Relaxed point defects in BiScO4 (I41md)

Each is one defect in a periodic cell, named by the atoms that it adds and removes. Nearby atoms may have rearranged, and its site needn't be the most stable one. Unless it was free, the lattice is the bulk crystal's, which may come from another functional.

O in place of one Sc atom (Bi8O33Sc7, charge -5), loosely relaxed in r2SCAN:
48
Lattice="0 6.8716 -6.5853 6.8716 0 -6.5853 -6.8716 0 -6.5853" pbc="T T T"
O 0.581 4.605 -16.244
O 0.655 5.892 -15.864
Sc -0.038 3.063 -14.844
Sc -3.342 3.461 -13.272
O -0.1 4.702 -13.299
O -3.295 5.521 -13.296
O 3.305 5.53 -13.332
Bi -0.074 6.866 -13.237
O -0.067 2.058 -13.06
Bi 6.79 6.799 -13.1
O -4.782 3.415 -11.791
O -5.438 6.459 -11.814
O 2.07 3.632 -11.637
O 5.426 6.448 -11.628
Sc -3.49 6.771 -11.609
O 1.317 6.797 -11.613
Sc 3.44 6.785 -11.626
O 4.647 3.522 -11.519
O -2.148 3.575 -11.542
Bi -0.051 3.556 -11.493
O -1.375 6.759 -11.55
O 0.085 2.125 -10.072
O -3.563 1.294 -9.986
O 3.369 1.361 -10.005
Bi -3.625 3.446 -9.884
Bi 3.305 3.47 -9.894
O 0.016 4.825 -9.82
O -3.393 5.61 -9.802
O 3.346 5.578 -9.849
Sc -0.048 3.137 -8.359
O 4.793 3.409 -8.385
O -2.151 3.315 -8.331
Bi -3.476 0.115 -8.199
Bi 3.405 0.149 -8.213
O -1.416 0.26 -8.237
O 2.073 3.425 -8.206
O -4.845 3.19 -8.096
O 1.427 0.752 -7.903
O -0.174 4.738 -6.956
Sc -3.382 3.433 -6.694
O -3.481 1.367 -6.476
O 3.72 1.387 -6.509
O -0.251 2.147 -6.506
Bi -0.046 3.662 -5.038
Sc 0.016 0.021 -3.422
O 0.027 2.119 -3.443
O 1.269 0.143 -1.659
O -1.311 0.237 -1.715
